Relaxed structures: Fm-3m SrCl2(111) on P-3m1 Li2CeP2(0001)

3 cells of SrCl2(111) on 4 of Li2CeP2(0001), with [11-2] along [11-20]; the film is strained by −2.9% and −2.9% in the plane and +4.1% along its normal. The learned potential PET-MAD placed the film on the substrate, for up to three pairs of terminations. DFT then relaxed up to 6 Å on each side of the interface, with the rest of the substrate held and the rest of the film rigid, and the same atoms of each slab alone.

The interface (16 Ce, 30 Cl, 32 Li, 32 P and 15 Sr atoms), relaxed in r2SCAN+rVV10:
125
Lattice="8.2784 0 0 -4.1392 7.1693 0 0 0 60.48" pbc="T T F"
Li 2.075 1.203 7.187
Li 6.214 1.203 7.187
Li 0.005 4.787 7.187
Li 4.144 4.787 7.187
P 0.005 2.396 8.04
P 4.144 2.396 8.04
P -2.064 5.981 8.04
P 2.075 5.981 8.04
Ce 0.007 0.005 9.588
Ce 4.146 0.005 9.588
Ce -2.063 3.59 9.588
Ce 2.077 3.59 9.588
P 2.073 1.197 11.114
P 6.212 1.197 11.114
P 0.003 4.781 11.114
P 4.142 4.781 11.114
Li 0 2.39 12.067
Li 4.139 2.39 12.067
Li -2.07 5.974 12.067
Li 2.07 5.974 12.067
Li 2.07 1.195 13.667
Li 6.209 1.195 13.667
Li 0 4.78 13.667
Li 4.139 4.78 13.667
P 0 2.39 14.644
P 4.139 2.39 14.644
P -2.07 5.974 14.644
P 2.07 5.974 14.644
Ce 0 0 16.182
Ce 4.139 0 16.182
Ce -2.07 3.585 16.182
Ce 2.07 3.585 16.182
P 2.07 1.195 17.72
P 6.209 1.195 17.72
P 0 4.78 17.72
P 4.139 4.78 17.72
Li 0 2.39 18.697
Li 4.139 2.39 18.697
Li -2.07 5.974 18.697
Li 2.07 5.974 18.697
Li 2.07 1.195 20.297
Li 6.209 1.195 20.297
Li 0 4.78 20.297
Li 4.139 4.78 20.297
P 0 2.39 21.274
P 4.139 2.39 21.274
P -2.07 5.974 21.274
P 2.07 5.974 21.274
Ce 0 0 22.811
Ce 4.139 0 22.811
Ce -2.07 3.585 22.811
Ce 2.07 3.585 22.811
P 2.07 1.195 24.349
P 6.209 1.195 24.349
P 0 4.78 24.349
P 4.139 4.78 24.349
Li 0 2.39 25.326
Li 4.139 2.39 25.326
Li -2.07 5.974 25.326
Li 2.07 5.974 25.326
Li 2.07 1.195 26.926
Li 6.209 1.195 26.926
Li 0 4.78 26.926
Li 4.139 4.78 26.926
P -0.002 2.387 27.9
P 4.14 2.392 27.9
P -2.065 5.971 27.901
P 2.071 5.973 27.906
Ce 4.138 0.007 29.429
Ce -2.068 3.583 29.443
Ce 2.064 3.577 29.429
Ce -4.129 7.165 29.429
P 2.071 1.193 30.984
P 6.281 1.195 30.981
P 4.107 4.716 30.98
P -0.035 4.837 30.98
Li 2.072 5.972 31.785
Li 4.198 2.265 31.888
Li 0.08 2.496 31.888
Li -2.2 5.984 31.887
Cl 4.755 1.237 34.301
Cl 0.684 3.495 34.299
Cl -3.374 6.008 34.301
Sr 7.58 1.186 35.414
Sr 3.446 3.588 35.415
Sr -0.684 5.966 35.415
Cl 2.068 1.19 36.538
Cl 6.206 3.579 36.501
Cl 2.068 5.97 36.452
Cl 7.571 1.179 38.49
Cl 3.444 3.595 38.491
Cl -0.679 5.961 38.491
Sr 2.066 1.188 39.566
Sr 6.205 3.578 39.566
Sr 2.066 5.968 39.566
Cl 4.825 1.188 40.648
Cl 0.685 3.578 40.648
Cl 4.825 5.968 40.648
Cl 2.066 1.188 42.667
Cl 6.206 3.578 42.667
Cl 2.066 5.968 42.667
Sr 4.826 1.188 43.749
Sr 0.686 3.578 43.749
Sr 4.826 5.968 43.749
Cl 7.584 1.188 44.831
Cl 3.445 3.578 44.831
Cl -0.694 5.968 44.831
Cl 4.826 1.188 46.85
Cl 0.687 3.578 46.85
Cl 4.826 5.968 46.85
Sr 7.585 1.188 47.932
Sr 3.446 3.578 47.932
Sr -0.693 5.968 47.932
Cl 2.067 1.19 49.012
Cl 6.206 3.579 49.012
Cl 2.067 5.969 49.012
Cl 7.569 1.177 51.011
Cl 3.43 3.567 51.011
Cl -0.71 5.957 51.011
Sr 2.05 1.176 52.095
Sr 6.189 3.566 52.095
Sr 2.05 5.956 52.095
Cl 4.812 1.178 53.274
Cl 0.673 3.568 53.274
Cl 4.812 5.958 53.274

The strained slab of Fm-3m SrCl2(111) alone (30 Cl and 15 Sr atoms), relaxed in r2SCAN+rVV10:
45
Lattice="8.2784 0 0 -4.1392 7.1693 0 0 0 33.6" pbc="T T F"
Cl 4.824 1.184 7.27
Cl 0.685 3.574 7.27
Cl 4.824 5.964 7.27
Sr 7.583 1.184 8.458
Sr 3.444 3.574 8.458
Sr -0.696 5.964 8.458
Cl 2.063 1.183 9.542
Cl 6.202 3.573 9.542
Cl 2.063 5.962 9.542
Cl 7.583 1.183 11.543
Cl 3.444 3.573 11.543
Cl -0.695 5.962 11.543
Sr 2.064 1.183 12.622
Sr 6.204 3.573 12.622
Sr 2.064 5.962 12.622
Cl 4.823 1.183 13.703
Cl 0.684 3.572 13.703
Cl 4.823 5.962 13.703
Cl 2.065 1.183 15.723
Cl 6.204 3.573 15.723
Cl 2.065 5.962 15.723
Sr 4.824 1.183 16.805
Sr 0.685 3.573 16.805
Sr 4.824 5.962 16.805
Cl 7.582 1.183 17.886
Cl 3.443 3.572 17.886
Cl -0.696 5.962 17.886
Cl 4.824 1.183 19.906
Cl 0.685 3.573 19.906
Cl 4.824 5.962 19.906
Sr 7.583 1.183 20.988
Sr 3.444 3.573 20.988
Sr -0.695 5.962 20.988
Cl 2.066 1.184 22.068
Cl 6.205 3.574 22.068
Cl 2.066 5.964 22.068
Cl 7.567 1.171 24.067
Cl 3.428 3.561 24.067
Cl -0.711 5.951 24.067
Sr 2.048 1.171 25.151
Sr 6.187 3.561 25.151
Sr 2.048 5.95 25.151
Cl 4.811 1.173 26.33
Cl 0.672 3.562 26.33
Cl 4.811 5.952 26.33
